Relaxed surfaces of BaMnO3 (P63/mmc)

Miller indices refer to the conventional cell with roughly a = 5.7 Å, c = 18.7 Å. A slab's termination, or an adsorbate's site, needn't be the most stable one. Unless it was free, the lattice is the bulk crystal's, which may come from another functional.

A (10-10) slab (24 Ba, 24 Mn and 72 O atoms), relaxed in r2SCAN+U:
120
Lattice="5.6824 0 0 0 18.809 0 0 0 30.5633" pbc="T T F"
O 2.841 14.104 8.011
Ba 0 14.408 8.043
Ba 0 9.563 8.149
O 2.841 9.144 8.206
O 1.575 11.575 8.807
O 4.107 11.575 8.807
O 1.598 16.535 8.883
O 4.084 16.535 8.883
Mn 2.841 12.812 9.452
Mn 2.841 15.272 9.45
Mn 2.841 10.343 9.563
O 0 2.238 9.681
Ba 2.841 2.408 9.676
Ba 2.841 7.01 9.689
O 0 7.229 9.728
Mn 2.841 17.682 9.739
O 1.551 14.059 10.176
O 4.131 14.059 10.176
O 1.494 0.018 10.335
O 4.188 0.018 10.335
O 1.298 4.701 10.406
O 4.384 4.701 10.406
O 1.389 9.443 10.497
O 4.293 9.443 10.497
O 2.841 11.749 10.993
Mn 0 0.985 11.084
Mn 0 3.485 11.084
Mn 0 5.91 11.115
O 2.841 16.458 11.058
Ba 0 11.844 11.196
Ba 0 16.442 11.18
Mn 0 8.403 11.252
O 1.252 2.262 11.824
O 4.43 2.262 11.824
O 1.256 7.096 11.902
O 4.426 7.096 11.902
O 0 4.691 12.579
Ba 2.841 0.039 12.847
Ba 2.841 4.782 12.83
Ba 2.841 14.012 12.765
O 0 18.8 12.763
O 0 9.347 12.929
Ba 2.841 9.468 12.879
O 0 14.104 12.99
O 1.249 16.554 13.72
O 4.433 16.554 13.72
O 1.25 11.673 13.767
O 4.432 11.673 13.767
Ba 0 2.434 14.4
Mn 0 15.345 14.445
Mn 0 17.824 14.419
Ba 0 6.992 14.485
Mn 0 10.411 14.504
Mn 0 12.895 14.478
O 2.841 2.302 14.624
O 2.841 7.162 14.68
O 1.417 0.034 15.221
O 4.265 0.034 15.221
O 1.271 14.125 15.19
O 4.411 14.125 15.19
O 1.424 9.438 15.342
O 4.259 9.438 15.342
O 1.57 4.72 15.373
O 4.112 4.72 15.373
O 0 11.707 15.939
O 0 16.567 15.883
Mn 2.841 1.006 16.059
Mn 2.841 3.491 16.086
Mn 2.841 5.94 16.118
Mn 2.841 8.42 16.144
Ba 2.841 16.396 16.078
Ba 2.841 11.838 16.163
O 1.591 2.269 16.796
O 4.092 2.269 16.796
O 1.592 7.149 16.844
O 4.09 7.149 16.844
O 2.841 4.7 17.573
O 2.841 18.751 17.634
Ba 0 0.064 17.685
Ba 0 9.444 17.717
Ba 0 14.187 17.734
Ba 0 4.607 17.798
O 2.841 9.396 17.8
O 2.841 14.096 17.984
O 1.589 11.666 18.739
O 4.093 11.666 18.739
O 1.585 16.501 18.661
O 4.097 16.501 18.661
Mn 2.841 17.807 19.312
Ba 2.841 2.439 19.367
Ba 2.841 7.038 19.383
Mn 2.841 15.315 19.448
O 0 7.054 19.506
Mn 2.841 10.39 19.479
Mn 2.841 12.889 19.479
O 0 2.344 19.57
O 1.452 0.038 20.066
O 4.231 0.038 20.066
O 1.347 9.423 20.229
O 4.336 9.423 20.229
O 1.543 14.105 20.157
O 4.14 14.105 20.157
O 1.29 4.654 20.387
O 4.392 4.654 20.387
Mn 0 8.278 20.824
O 2.841 16.634 20.835
O 2.841 11.642 20.882
Ba 0 11.813 20.887
Ba 0 16.415 20.875
Mn 0 0.939 21
Mn 0 3.408 21.111
Mn 0 5.867 21.113
O 1.243 7.131 21.68
O 4.439 7.131 21.68
O 1.266 2.171 21.756
O 4.416 2.171 21.756
Ba 2.841 0.159 22.414
O 0 18.548 22.357
Ba 2.841 5.003 22.52
O 0 4.699 22.552

A (10-10) slab (24 Ba, 24 Mn and 72 O atoms, net moment 0.4 μB), relaxed in r2SCAN+U with the first 40 atoms held:
120
Lattice="5.6824 0 0 0 18.809 0 0 0 29.8199" pbc="T T F"
O 1.251 11.671 12.821
O 4.432 11.671 12.821
O 1.251 16.543 12.821
O 4.432 16.543 12.821
Ba 0 2.404 13.543
Ba 0 7.001 13.543
Mn 0 10.403 13.543
Mn 0 12.883 13.543
Mn 0 15.331 13.543
Mn 0 17.81 13.543
O 2.841 2.266 13.739
O 2.841 7.138 13.739
O 1.269 14.107 14.276
O 4.413 14.107 14.276
O 1.421 0 14.363
O 4.262 0 14.363
O 1.421 9.405 14.363
O 4.262 9.405 14.363
O 1.572 4.702 14.451
O 4.11 4.702 14.451
O 0 11.671 14.987
O 0 16.543 14.987
Mn 2.841 0.999 15.183
Mn 2.841 3.478 15.183
Mn 2.841 5.926 15.183
Mn 2.841 8.406 15.183
Ba 2.841 11.808 15.183
Ba 2.841 16.405 15.183
O 1.591 2.266 15.905
O 4.092 2.266 15.905
O 1.591 7.138 15.905
O 4.092 7.138 15.905
O 2.841 4.702 16.649
Ba 0 0 16.824
O 2.841 0 16.824
Ba 0 4.702 16.824
Ba 0 9.405 16.824
O 2.841 9.405 16.824
Ba 0 14.107 16.824
O 2.841 14.107 16.999
O 1.662 11.545 7.963
O 4.021 11.545 7.963
O 1.66 16.668 7.965
O 4.023 16.668 7.965
Mn 2.841 10.289 8.691
Mn 2.841 12.767 8.664
Mn 2.841 15.448 8.662
Mn 2.841 17.924 8.69
O 0 2.26 8.846
Ba 2.841 2.484 8.812
Ba 2.841 6.92 8.812
O 0 7.146 8.846
O 1.593 14.106 8.851
O 4.09 14.106 8.851
O 1.451 0.057 9.545
O 4.231 0.057 9.545
O 1.313 4.703 9.544
O 4.369 4.703 9.544
O 1.451 9.349 9.545
O 4.231 9.349 9.545
Ba 0 11.832 10.095
Ba 0 16.384 10.094
Mn 0 1.009 10.245
Mn 0 3.496 10.247
Mn 0 5.91 10.247
Mn 0 8.396 10.245
O 2.841 12.047 10.26
O 2.841 16.166 10.259
O 1.262 2.305 10.992
O 4.421 2.305 10.992
O 1.262 7.101 10.992
O 4.421 7.101 10.992
O 0 4.703 11.736
Ba 2.841 4.702 11.924
Ba 2.841 9.417 11.94
Ba 2.841 18.797 11.939
O 0 0.024 11.957
O 0 9.381 11.957
Ba 2.841 14.108 11.955
O 0 14.107 12.064
O 1.587 11.675 17.771
O 4.095 11.675 17.771
O 1.587 16.538 17.77
O 4.095 16.538 17.77
Ba 2.841 2.444 18.417
Ba 2.841 6.96 18.417
Mn 2.841 10.376 18.44
Mn 2.841 17.836 18.441
Mn 2.841 12.873 18.463
Mn 2.841 15.34 18.461
O 0 2.341 18.686
O 0 7.062 18.686
O 1.462 0.032 19.24
O 4.22 0.032 19.24
O 1.463 9.371 19.239
O 4.22 9.371 19.239
O 1.579 14.107 19.191
O 4.103 14.107 19.191
O 1.28 4.702 19.478
O 4.402 4.702 19.478
O 2.841 11.702 20
O 2.841 16.512 19.999
Mn 0 0.975 20.131
Mn 0 8.429 20.131
Ba 0 11.834 20.073
Ba 0 16.381 20.072
Mn 0 3.458 20.199
Mn 0 5.946 20.2
O 1.279 2.226 20.87
O 4.404 2.226 20.87
O 1.279 7.178 20.87
O 4.404 7.178 20.87
Ba 2.841 0.213 21.537
Ba 2.841 9.191 21.537
O 0 9.605 21.509
Ba 2.841 14.106 21.519
O 0 18.609 21.51
O 0 4.702 21.643
Ba 2.841 4.701 21.588
O 0 14.101 21.755

A (20-21) slab (40 Ba, 40 Mn and 120 O atoms, net moment 2.7 μB), relaxed in r2SCAN+U with the first 93 atoms held:
200
Lattice="5.6824 0 0 2.8412 37.9386 0 0 0 29.8286" pbc="T T F"
Mn 2.841 33.639 12.125
Ba 2.841 8.687 12.17
O 5.682 8.687 12.17
Mn 5.682 21.673 12.214
O 4.262 27.656 12.17
O 7.103 27.656 12.17
Mn 2.841 36.097 12.447
Mn 5.682 24.101 12.532
O 4.11 32.33 12.693
O 7.254 32.33 12.693
Ba 2.841 13.349 12.78
O 4.432 20.378 12.773
O 6.933 20.378 12.773
Ba 5.682 1.532 12.888
Mn 5.682 26.559 12.853
O 5.682 13.327 12.953
O 2.841 1.37 13.065
O 2.841 29.822 13.082
Ba 5.682 29.933 13.295
O 1.251 10.815 13.374
O 4.432 10.815 13.374
Ba 2.841 18.012 13.389
O 5.682 18.012 13.389
O 4.432 25.209 13.405
O 6.933 25.209 13.405
O 4.262 36.981 13.389
O 7.103 36.981 13.389
Ba 5.682 6.091 13.484
O 2.841 6.201 13.697
O 2.841 34.653 13.714
O 5.682 22.697 13.826
Mn 5.682 9.464 13.926
Ba 5.682 34.491 13.891
O 1.251 15.646 14.006
O 4.432 15.646 14.006
Ba 2.841 22.674 13.999
O 1.572 3.694 14.086
O 4.11 3.694 14.086
Mn 5.682 11.923 14.247
Mn 5.682 37.865 14.332
O 1.421 8.368 14.609
O 4.262 8.368 14.609
Mn 5.682 14.35 14.565
Ba 2.841 27.337 14.609
O 5.682 27.337 14.609
Mn 2.841 2.385 14.654
Mn 5.682 16.809 14.886
Mn 2.841 4.812 14.971
O 1.269 13.041 15.133
O 4.413 13.041 15.133
O 1.591 1.09 15.213
O 4.092 1.09 15.213
Ba 2.841 31.999 15.219
Mn 2.841 7.271 15.293
Ba 5.682 20.182 15.328
O 5.682 31.977 15.393
O 5.682 10.534 15.522
O 2.841 20.021 15.505
Ba 2.841 10.644 15.734
O 1.591 5.92 15.845
O 4.092 5.92 15.845
O 1.421 17.693 15.829
O 4.262 17.693 15.829
O 4.432 29.465 15.814
O 6.933 29.465 15.814
Ba 2.841 36.662 15.829
O 5.682 36.662 15.829
Ba 5.682 24.741 15.924
O 2.841 24.852 16.137
O 5.682 15.365 16.154
O 2.841 3.409 16.266
Ba 2.841 15.203 16.331
Ba 5.682 3.386 16.439
Mn 5.682 28.114 16.365
O 4.432 34.296 16.446
O 6.933 34.296 16.446
O 4.11 22.344 16.526
O 7.254 22.344 16.526
Mn 5.682 30.573 16.687
Mn 2.841 18.576 16.772
O 2.841 8.048 17.049
Ba 5.682 8.048 17.049
O 4.262 27.018 17.049
O 7.103 27.018 17.049
Mn 5.682 33 17.005
Mn 2.841 21.035 17.094
Mn 5.682 35.459 17.326
Mn 2.841 23.462 17.411
O 4.413 31.692 17.572
O 6.951 31.692 17.572
Ba 5.682 12.711 17.659
O 1.591 19.74 17.652
O 4.092 19.74 17.652
Ba 5.682 13.863 8.042
O 2.841 13.964 8.006
O 5.682 1.817 8.123
Ba 2.841 2.484 8.172
O 1.602 11.435 8.578
O 4.08 11.435 8.578
Ba 5.682 18.474 8.707
Ba 2.841 6.795 8.754
O 5.682 6.888 8.781
O 2.841 18.872 8.787
O 1.294 4.332 9.097
O 4.389 4.332 9.097
O 1.568 16.36 9.085
O 4.114 16.36 9.085
Mn 2.841 10.222 9.271
Mn 2.841 12.64 9.287
Mn 5.682 0.573 9.573
Mn 2.841 15.076 9.607
Mn 5.682 3.023 9.664
O 1.489 8.978 9.742
O 4.193 8.978 9.742
Mn 5.682 5.462 9.979
Mn 2.841 17.513 9.986
O 1.553 13.737 10.166
O 4.13 13.737 10.166
O 1.369 1.814 10.269
O 4.314 1.814 10.269
Mn 5.682 7.945 10.358
Ba 5.682 32.342 10.501
O 2.841 32.61 10.511
O 5.682 20.612 10.612
Ba 2.841 20.795 10.591
O 2.841 11.245 10.745
O 1.252 6.532 10.892
O 4.431 6.532 10.892
Ba 5.682 11.295 10.868
O 1.396 18.298 11.002
O 4.286 18.298 11.002
O 4.081 30.078 10.963
O 7.284 30.078 10.963
O 2.841 37.313 10.975
O 2.841 15.951 11.238
Ba 2.841 25.299 11.238
Ba 5.682 37.227 11.151
O 5.682 4.025 11.264
O 5.682 25.5 11.288
Ba 5.682 15.822 11.493
Ba 2.841 4.048 11.614
O 4.11 34.953 11.596
O 7.255 34.953 11.596
O 4.384 22.987 11.679
O 6.98 22.987 11.679
Mn 2.841 28.782 11.653
Mn 2.841 31.217 11.73
Mn 5.682 19.202 11.923
O 5.682 0.812 17.845
Ba 2.841 0.864 17.813
Mn 2.841 25.924 17.789
O 2.841 12.607 17.866
O 5.682 29.145 17.961
O 2.841 17.261 18.112
Ba 2.841 29.242 18.074
Ba 5.682 17.418 18.24
O 4.192 36.313 18.216
O 7.173 36.313 18.216
O 1.583 10.16 18.292
O 4.099 10.16 18.292
O 4.119 24.582 18.292
O 7.246 24.582 18.292
Ba 2.841 5.449 18.359
O 5.682 5.479 18.567
Ba 2.841 33.869 18.592
O 5.682 34.044 18.561
Ba 5.682 21.878 18.685
O 2.841 22.062 18.674
Mn 2.841 8.833 18.804
O 1.572 14.913 18.828
O 4.11 14.913 18.828
O 1.289 3.068 19.04
O 4.393 3.068 19.04
Mn 2.841 37.372 19.001
Mn 2.841 11.294 19.21
Ba 5.682 26.48 19.289
O 2.841 26.905 19.324
O 1.444 7.677 19.418
O 4.238 7.677 19.418
Mn 2.841 13.715 19.474
Mn 5.682 1.778 19.617
Mn 2.841 16.284 19.775
Mn 5.682 4.22 19.927
O 1.237 0.435 19.992
O 4.445 0.435 19.992
O 1.544 12.382 20.036
O 4.138 12.382 20.036
Mn 5.682 6.68 20.199
O 2.841 9.791 20.448
O 1.467 16.961 20.439
O 4.215 16.961 20.439
Ba 5.682 10.055 20.503
O 1.277 5.316 20.765
O 4.406 5.316 20.765
Ba 5.682 14.707 20.987
O 2.841 14.795 20.991
Ba 2.841 2.698 21.15
O 5.682 2.737 21.189
Ba 2.841 7.285 21.698
O 5.682 7.664 21.71

A (10-11) slab (24 Ba, 24 Mn and 72 O atoms, net moment 3 μB), relaxed in r2SCAN+U with the first 48 atoms held:
120
Lattice="5.6824 0 0 2.8412 19.4421 0 0 0 30.4527" pbc="T T F"
Ba 5.682 0.665 12.661
O 2.841 0.482 12.816
Ba 2.841 7.853 12.846
O 5.682 7.853 12.846
O 4.262 17.574 12.846
O 7.103 17.574 12.846
O 2.841 15.223 12.876
Ba 5.682 15.041 13.031
Ba 5.682 5.112 13.824
Mn 5.682 18.332 13.892
O 2.841 5.195 14.049
Ba 2.841 12.402 14.036
O 1.572 2.659 14.121
O 4.11 2.659 14.121
O 5.682 12.358 14.205
O 4.432 9.813 14.308
O 6.933 9.813 14.308
Mn 2.841 1.289 14.52
Mn 5.682 8.404 14.686
O 4.432 19.376 14.912
O 6.933 19.376 14.912
Mn 2.841 3.657 15.139
O 1.421 7.23 15.226
O 4.262 7.23 15.226
Ba 2.841 16.951 15.226
O 5.682 16.951 15.226
Mn 5.682 10.803 15.313
O 4.432 14.526 15.541
O 6.933 14.526 15.541
Mn 2.841 6.056 15.767
Mn 5.682 13.171 15.933
O 1.591 4.647 16.145
O 4.092 4.647 16.145
O 2.841 2.102 16.247
O 4.413 11.801 16.332
O 6.951 11.801 16.332
Ba 5.682 2.058 16.417
O 5.682 9.264 16.403
Ba 2.841 9.348 16.628
Mn 5.682 15.57 16.561
Ba 5.682 18.861 17.422
O 2.841 6.607 17.607
Ba 5.682 6.607 17.607
O 5.682 13.978 17.637
O 4.262 16.328 17.607
O 7.103 16.328 17.607
O 2.841 18.678 17.577
Ba 2.841 13.795 17.792
O 5.682 1.648 8.08
Ba 2.841 1.737 8.072
O 4.213 18.878 8.351
O 7.152 18.878 8.351
Mn 5.682 0.018 9.095
Ba 2.841 6.262 9.198
O 1.306 3.913 9.348
O 4.376 3.913 9.348
O 5.682 6.472 9.271
Ba 5.682 13.456 9.387
O 2.841 13.594 9.435
O 4.083 11.04 9.641
O 7.282 11.04 9.641
Mn 5.682 2.529 9.728
O 1.27 1.251 10.204
O 4.412 1.251 10.204
Mn 2.841 9.705 10.16
Mn 5.682 4.889 10.315
O 1.492 8.459 10.462
O 4.19 8.459 10.462
Mn 2.841 12.099 10.519
Ba 5.682 18.099 10.466
O 2.841 18.297 10.616
O 4.109 15.795 10.79
O 7.256 15.795 10.79
Mn 5.682 7.31 10.928
Mn 2.841 14.464 11.131
O 1.253 5.916 11.341
O 4.43 5.916 11.341
O 5.682 3.391 11.474
Ba 2.841 3.2 11.603
O 4.129 13.088 11.553
O 7.236 13.088 11.553
O 2.841 10.539 11.762
Ba 5.682 10.541 11.812
Mn 2.841 16.821 11.777
Ba 2.841 3.839 18.507
Ba 5.682 11.113 18.744
Mn 2.841 17.118 18.656
O 5.682 3.862 18.813
O 1.278 1.385 18.968
O 4.404 1.385 18.968
O 1.591 8.583 19.146
O 4.091 8.583 19.146
O 2.841 11.081 19.114
Mn 5.682 0.013 19.363
Mn 2.841 7.141 19.428
O 4.124 18.108 19.678
O 7.241 18.108 19.678
Ba 5.682 15.732 19.779
O 1.444 5.954 19.92
O 4.238 5.954 19.92
O 2.841 15.698 19.946
Mn 5.682 2.407 19.985
Mn 2.841 9.521 20.212
O 4.207 13.17 20.351
O 7.157 13.17 20.351
Mn 5.682 4.811 20.553
Mn 2.841 11.91 20.818
Ba 2.841 0.826 21.004
O 1.278 3.417 20.953
O 4.405 3.417 20.953
O 5.682 0.823 21.061
O 2.841 7.906 21.219
O 1.556 10.53 21.224
O 4.127 10.53 21.224
Mn 2.841 14.342 21.209
Ba 5.682 8.043 21.281
Ba 2.841 5.215 22.108
O 5.682 5.607 22.19
Ba 5.682 12.259 22.346
O 2.841 12.905 22.493

A (10-12) slab (24 Ba, 24 Mn and 72 O atoms, net moment 1.4 μB), relaxed in r2SCAN+U with the first 56 atoms held:
120
Lattice="5.6824 0 0 0 21.2285 0 0 0 29.5122" pbc="T T F"
Ba 0 13.015 12.188
Mn 0 6.175 12.312
O 1.251 7.633 12.26
O 4.432 7.633 12.26
O 2.841 20.913 12.421
O 1.421 4.91 12.576
O 4.262 4.91 12.576
Ba 2.841 10.217 12.576
O 1.421 15.525 12.576
O 4.262 15.525 12.576
Ba 0 20.832 12.576
O 0 10.136 12.731
Mn 2.841 3.645 12.84
O 1.591 2.187 12.892
O 4.092 2.187 12.892
Ba 2.841 18.034 12.964
O 0 17.822 13.074
Mn 0 8.372 13.462
Mn 0 16.029 13.766
O 0 6.629 14.179
Ba 2.841 6.66 14.417
O 1.251 11.95 14.519
O 4.432 11.95 14.519
Mn 0 10.541 14.597
O 1.269 9.117 14.679
O 4.413 9.117 14.679
Ba 0 3.77 14.756
O 2.841 3.77 14.756
O 0 14.384 14.756
Ba 2.841 14.384 14.756
O 1.269 19.65 14.834
O 4.413 19.65 14.834
Mn 0 18.226 14.915
O 1.251 16.817 14.993
O 4.432 16.817 14.993
Ba 2.841 0.879 15.095
O 0 0.91 15.333
Mn 0 12.738 15.747
Mn 0 20.395 16.05
O 0 10.946 16.438
Ba 2.841 10.733 16.549
O 1.591 5.352 16.62
O 4.092 5.352 16.62
Mn 2.841 3.894 16.672
O 0 18.631 16.781
O 1.421 2.629 16.936
O 4.262 2.629 16.936
Ba 0 7.936 16.936
O 1.421 13.243 16.936
O 4.262 13.243 16.936
Ba 2.841 18.55 16.936
O 2.841 7.855 17.091
Mn 0 1.364 17.2
Ba 0 15.753 17.324
O 1.251 21.134 17.252
O 4.432 21.134 17.252
O 1.493 10.094 7.976
O 4.237 10.104 8.087
O 2.879 12.323 8.392
Ba 5.664 12.421 8.373
O 4.517 17.856 8.519
O 2.92 19.985 8.719
Ba 5.66 20.232 8.763
Mn 2.802 10.428 8.908
Mn 3.174 18.269 9.548
O 2.869 8.984 9.979
Ba 5.665 9.055 10.111
Mn 2.864 12.748 10.191
O 1.592 14.197 10.155
O 4.134 14.184 10.172
O 1.593 11.352 10.295
O 4.144 11.393 10.362
Ba 0.062 16.459 10.397
O 2.882 16.685 10.447
O 1.53 0.694 10.468
O 4.123 0.708 10.471
O 0 5.941 10.484
Mn 2.796 20.52 10.518
Ba 2.842 6.297 10.579
O 1.574 19.097 10.59
Ba 5.681 3.188 10.847
O 4.151 19.185 10.767
O 2.841 3.237 10.981
Mn 2.864 14.955 11.348
Mn 2.846 1.448 11.643
O 2.844 13.212 12.08
O 2.848 15.534 17.476
Mn 2.845 6.095 17.86
Mn 2.869 13.761 18.146
O 2.841 4.303 18.532
Ba 5.68 4.498 18.649
O 4.152 9.564 18.76
O 1.574 9.654 18.94
Ba 2.841 1.274 18.962
O 1.528 6.831 19.047
O 4.126 6.817 19.043
Mn 2.796 8.238 18.999
O 2.886 12.05 19.052
Ba 0.062 12.277 19.102
O 5.681 1.691 19.225
O 1.543 17.318 19.23
O 4.145 17.328 19.227
Ba 0.002 19.551 19.341
O 1.597 14.508 19.379
O 4.132 14.531 19.36
Mn 2.851 15.898 19.365
O 2.839 19.801 19.429
Mn 3.173 10.481 19.975
Mn 2.843 18.158 20.403
Ba 5.661 8.535 20.767
O 2.923 8.764 20.803
Mn 5.681 1.116 20.945
O 4.514 10.898 21.004
O 2.851 16.403 21.177
Ba 0.002 16.492 21.291
O 1.585 0.587 21.401
O 4.093 0.59 21.4
O 1.574 18.946 21.524
O 4.111 18.95 21.523
Mn 2.841 20.352 21.542

A (10-12) slab (24 Ba, 24 Mn and 72 O atoms, net moment 2 μB), relaxed in r2SCAN+U with the first 56 atoms held:
120
Lattice="5.6824 0 0 0 21.2285 0 0 0 29.5122" pbc="T T F"
Ba 0 13.015 12.188
Mn 0 6.175 12.312
O 1.251 7.633 12.26
O 4.432 7.633 12.26
O 2.841 20.913 12.421
O 1.421 4.91 12.576
O 4.262 4.91 12.576
Ba 2.841 10.217 12.576
O 1.421 15.525 12.576
O 4.262 15.525 12.576
Ba 0 20.832 12.576
O 0 10.136 12.731
Mn 2.841 3.645 12.84
O 1.591 2.187 12.892
O 4.092 2.187 12.892
Ba 2.841 18.034 12.964
O 0 17.822 13.074
Mn 0 8.372 13.462
Mn 0 16.029 13.766
O 0 6.629 14.179
Ba 2.841 6.66 14.417
O 1.251 11.95 14.519
O 4.432 11.95 14.519
Mn 0 10.541 14.597
O 1.269 9.117 14.679
O 4.413 9.117 14.679
Ba 0 3.77 14.756
O 2.841 3.77 14.756
O 0 14.384 14.756
Ba 2.841 14.384 14.756
O 1.269 19.65 14.834
O 4.413 19.65 14.834
Mn 0 18.226 14.915
O 1.251 16.817 14.993
O 4.432 16.817 14.993
Ba 2.841 0.879 15.095
O 0 0.91 15.333
Mn 0 12.738 15.747
Mn 0 20.395 16.05
O 0 10.946 16.438
Ba 2.841 10.733 16.549
O 1.591 5.352 16.62
O 4.092 5.352 16.62
Mn 2.841 3.894 16.672
O 0 18.631 16.781
O 1.421 2.629 16.936
O 4.262 2.629 16.936
Ba 0 7.936 16.936
O 1.421 13.243 16.936
O 4.262 13.243 16.936
Ba 2.841 18.55 16.936
O 2.841 7.855 17.091
Mn 0 1.364 17.2
Ba 0 15.753 17.324
O 1.251 21.134 17.252
O 4.432 21.134 17.252
O 1.507 10.083 7.936
O 4.235 10.112 8.075
O 2.891 12.306 8.393
Ba 5.665 12.444 8.387
O 4.515 17.854 8.516
O 2.922 19.984 8.718
Ba 5.66 20.236 8.765
Mn 2.79 10.428 8.88
Mn 3.173 18.27 9.544
O 2.871 9.02 9.971
Ba 5.659 9.062 10.125
O 1.593 14.191 10.149
Mn 2.872 12.747 10.198
O 4.134 14.184 10.168
O 1.599 11.344 10.272
O 4.163 11.405 10.368
Ba 0.063 16.476 10.41
O 2.88 16.681 10.446
O 1.531 0.692 10.467
O 4.123 0.706 10.469
O 0 5.944 10.481
Mn 2.796 20.521 10.519
Ba 2.841 6.273 10.593
O 1.575 19.094 10.586
O 4.151 19.182 10.764
Ba 5.681 3.182 10.851
O 2.841 3.238 10.977
Mn 2.863 14.96 11.348
Mn 2.845 1.448 11.645
O 2.843 13.207 12.073
O 2.845 15.532 17.469
Mn 2.845 6.094 17.861
Mn 2.868 13.759 18.146
O 2.841 4.304 18.53
Ba 5.679 4.477 18.648
O 4.152 9.565 18.758
O 1.573 9.655 18.938
Ba 2.866 1.283 18.966
O 1.528 6.833 19.046
O 4.125 6.819 19.042
Mn 2.796 8.238 18.997
O 2.887 12.048 19.047
Ba 0.063 12.279 19.11
O 5.681 1.704 19.17
O 1.543 17.313 19.239
O 4.143 17.323 19.213
O 1.6 14.503 19.374
O 4.133 14.526 19.352
Mn 2.853 15.895 19.359
Ba 0.004 19.564 19.357
O 2.821 19.8 19.465
Mn 3.173 10.479 19.974
Mn 2.852 18.137 20.415
Ba 5.661 8.529 20.766
O 2.923 8.764 20.801
Mn 0.077 1.108 20.94
O 4.513 10.898 21.003
O 2.865 16.387 21.175
O 4.128 0.543 21.254
Ba 0.005 16.518 21.313
O 4.147 18.913 21.51
Mn 2.882 20.335 21.543
O 1.583 0.5 21.609
O 1.611 18.92 21.556
